Relaxed structures from a DFT study of these cases:
- Ni (Fm-3m)
- pseudomorphic Ni on Nb(110)

They can include metastable forms and reference structures, such as a clean host or a free molecule. Learned potentials proposed many of the starting structures, and made any amorphous part.

Whole layers (Nb8Ni), relaxed in r2SCAN+rVV10 with the first 2 atoms held:
9
Lattice="2.8524 0 0 1.9016 2.6893 0 0 0 38.3" pbc="T T F"
Nb 0 0 2
Nb 0.951 1.345 4.329
Nb 0.003 0.003 6.65
Nb 0.958 1.354 8.975
Nb 0.013 0.015 11.303
Nb 0.968 1.365 13.634
Nb 0.019 0.024 15.949
Nb 0.97 1.369 18.281
Ni 2.87 0.026 20.112

Whole layers (Nb8Ni), relaxed in PBEsol with the first 2 atoms held:
9
Lattice="2.8331 0 0 1.8887 2.6711 0 0 0 38.0407" pbc="T T F"
Nb 0 0 1.986
Nb 0.944 1.336 4.3
Nb 0.002 0 6.611
Nb 0.949 1.337 8.92
Nb 0.007 0.002 11.232
Nb 0.954 1.34 13.549
Nb 0.011 0.004 15.851
Nb 0.957 1.34 18.172
Ni 0.013 0.004 20.004

Whole layers (Nb8Ni), relaxed in rev-vdW-DF2 with the first 2 atoms held:
9
Lattice="2.8514 0 0 1.9009 2.6883 0 0 0 38.2862" pbc="T T F"
Nb 0 0 1.999
Nb 0.951 1.344 4.327
Nb 1.901 2.688 6.654
Nb 0.951 1.344 8.976
Nb 0.001 0.001 11.303
Nb 0.952 1.345 13.635
Nb 0.002 0.002 15.951
Nb 0.952 1.345 18.287
Ni 2.851 0.002 20.142

Whole layers (Nb8Ni), relaxed in RPBE with the first 2 atoms held:
9
Lattice="2.8831 0 0 1.9221 2.7182 0 0 0 38.7117" pbc="T T F"
Nb 0 0 2.022
Nb 0.961 1.359 4.376
Nb 0.001 0.001 6.723
Nb 3.845 1.363 9.072
Nb 2.885 0.007 11.425
Nb 3.846 1.37 13.782
Nb 2.885 0.013 16.121
Nb 3.846 1.373 18.477
Ni 2.885 0.013 20.356

Whole layers (Nb8Ni2, net moment 0.9 μB), relaxed in PBEsol with the first 2 atoms held:
10
Lattice="2.8331 0 0 1.8887 2.6711 0 0 0 38.0407" pbc="T T F"
Nb 0 0 1.987
Nb 0.944 1.336 4.3
Nb 1.889 2.67 6.611
Nb 0.945 1.333 8.92
Nb 1.889 2.668 11.23
Nb 0.942 1.332 13.543
Nb 2.821 0.001 15.855
Nb 3.751 1.345 18.143
Ni 2.718 0.072 20.052
Ni 1.203 1.143 21.626

Whole layers (Nb8Ni2, net moment 1 μB), relaxed in rev-vdW-DF2 with the first 2 atoms held:
10
Lattice="2.8514 0 0 1.9009 2.6883 0 0 0 38.2862" pbc="T T F"
Nb 0 0 1.999
Nb 0.951 1.344 4.327
Nb 0.001 0 6.654
Nb 0.953 1.344 8.978
Nb 0.003 0.001 11.303
Nb 0.953 1.347 13.631
Nb 2.846 0.009 15.958
Nb 3.783 1.363 18.259
Ni 2.739 0.084 20.188
Ni 1.236 1.147 21.796

Whole layers (Nb8Ni2, net moment 1.1 μB), relaxed in RPBE with the first 2 atoms held:
10
Lattice="2.8831 0 0 1.9221 2.7182 0 0 0 38.7117" pbc="T T F"
Nb 0 0 2.021
Nb 0.961 1.359 4.376
Nb 0.001 0.001 6.723
Nb 0.964 1.36 9.072
Nb 0.004 0 11.423
Nb 0.966 1.361 13.776
Nb 2.878 0.007 16.127
Nb 3.826 1.377 18.448
Ni 2.77 0.085 20.416
Ni 1.256 1.155 22.073

Whole layers (Nb8Ni2, net moment 1.4 μB), relaxed in r2SCAN+rVV10 with the first 2 atoms held:
10
Lattice="2.8524 0 0 1.9016 2.6893 0 0 0 38.3" pbc="T T F"
Nb 0 0 2
Nb 0.951 1.345 4.329
Nb 0.001 0 6.65
Nb 0.953 1.344 8.978
Nb 1.906 2.689 11.303
Nb 0.956 1.345 13.633
Nb 0.003 0.002 15.955
Nb 3.797 1.353 18.259
Ni 2.809 0.035 20.181
Ni 1.175 1.191 21.782

Whole layers (Nb8Ni3, net moment 1.9 μB), relaxed in r2SCAN+rVV10 with the first 2 atoms held:
11
Lattice="2.8524 0 0 1.9016 2.6893 0 0 0 38.3" pbc="T T F"
Nb 0 0 2
Nb 0.951 1.345 4.329
Nb 0.001 0 6.651
Nb 0.954 1.345 8.977
Nb 0.006 0 11.304
Nb 0.957 1.347 13.633
Nb 2.851 0.008 15.962
Nb 3.787 1.364 18.269
Ni 2.752 0.078 20.152
Ni 1.183 1.188 21.79
Ni 2.453 2.306 23.327

Whole layers (Nb8Ni3, net moment 1.7 μB), relaxed in r2SCAN+rVV10 with the first 2 atoms held:
11
Lattice="2.8524 0 0 1.9016 2.6893 0 0 0 38.3" pbc="T T F"
Nb 0 0 2
Nb 0.951 1.345 4.329
Nb 1.902 2.688 6.65
Nb 0.953 1.342 8.977
Nb 1.906 2.684 11.304
Nb 0.955 1.339 13.633
Nb 4.749 2.689 15.962
Nb 3.775 1.361 18.272
Ni 2.728 0.084 20.161
Ni 1.261 1.121 21.78
Ni 2.795 0.037 23.261

Whole layers (Nb8Ni3, net moment 1.4 μB), relaxed in PBEsol with the first 2 atoms held:
11
Lattice="2.8331 0 0 1.8887 2.6711 0 0 0 38.0407" pbc="T T F"
Nb 0 0 1.987
Nb 0.944 1.336 4.3
Nb 1.89 2.671 6.611
Nb 0.947 1.334 8.92
Nb 1.893 2.669 11.232
Nb 0.948 1.333 13.544
Nb 2.828 0.004 15.86
Nb 3.751 1.355 18.164
Ni 2.687 0.103 20.054
Ni 1.234 1.131 21.679
Ni 2.753 0.057 23.196

Whole layers (Nb8Ni3, net moment 1.4 μB), relaxed in rev-vdW-DF2 with the first 2 atoms held:
11
Lattice="2.8514 0 0 1.9009 2.6883 0 0 0 38.2862" pbc="T T F"
Nb 0 0 1.999
Nb 0.951 1.344 4.327
Nb 0.001 0 6.654
Nb 0.952 1.343 8.977
Nb 1.905 2.687 11.303
Nb 0.952 1.343 13.631
Nb 2.845 0.005 15.96
Nb 3.774 1.365 18.277
Ni 2.708 0.102 20.187
Ni 1.254 1.13 21.842
Ni 2.769 0.059 23.387

Whole layers (Nb8Ni3, net moment 1.5 μB), relaxed in RPBE with the first 2 atoms held:
11
Lattice="2.8831 0 0 1.9221 2.7182 0 0 0 38.7117" pbc="T T F"
Nb 0 0 2.021
Nb 0.961 1.359 4.376
Nb 1.922 2.717 6.723
Nb 0.961 1.357 9.072
Nb 1.924 2.714 11.424
Nb 0.962 1.355 13.778
Nb 2.875 0.002 16.132
Nb 3.813 1.378 18.466
Ni 2.74 0.098 20.407
Ni 1.267 1.139 22.121
Ni 2.799 0.056 23.703

Whole layers (Nb8Ni, net moment 0.1 μB), relaxed in r2SCAN+rVV10 with the first 2 atoms held:
9
Lattice="2.8524 0 0 1.9016 2.6893 0 0 0 38.3" pbc="T T F"
Nb 0 0 2
Nb 0.951 1.345 4.329
Nb 0 0.001 6.65
Nb 0.952 1.346 8.977
Nb 0.001 0.002 11.301
Nb 0.953 1.346 13.632
Nb 0.003 0.002 15.927
Ni 0.954 1.347 17.881
Nb 2.854 0.004 19.759

Whole layers (Nb8Ni), relaxed in PBEsol with the first 2 atoms held:
9
Lattice="2.8331 0 0 1.8887 2.6711 0 0 0 38.0407" pbc="T T F"
Nb 0 0 1.986
Nb 0.944 1.336 4.3
Nb 0.001 0.001 6.611
Nb 0.945 1.335 8.918
Nb 0.001 0.001 11.226
Nb 0.944 1.335 13.542
Nb 4.721 2.671 15.829
Ni 3.775 1.336 17.787
Nb 2.831 0 19.669

Whole layers (Nb8Ni), relaxed in rev-vdW-DF2 with the first 2 atoms held:
9
Lattice="2.8514 0 0 1.9009 2.6883 0 0 0 38.2862" pbc="T T F"
Nb 0 0 1.999
Nb 0.951 1.344 4.327
Nb 1.9 2.687 6.654
Nb 0.948 1.34 8.976
Nb 1.897 2.682 11.298
Nb 0.945 1.337 13.629
Nb 1.894 2.679 15.928
Ni 0.944 1.335 17.904
Nb 1.895 2.678 19.808

Whole layers (Nb8Ni), relaxed in RPBE with the first 2 atoms held:
9
Lattice="2.8831 0 0 1.9221 2.7182 0 0 0 38.7117" pbc="T T F"
Nb 0 0 2.022
Nb 0.961 1.359 4.376
Nb 0 0 6.723
Nb 0.962 1.36 9.072
Nb 0.002 0.002 11.42
Nb 0.963 1.362 13.777
Nb 0.002 0.003 16.094
Ni 0.964 1.361 18.109
Nb 0.004 0.002 20.038
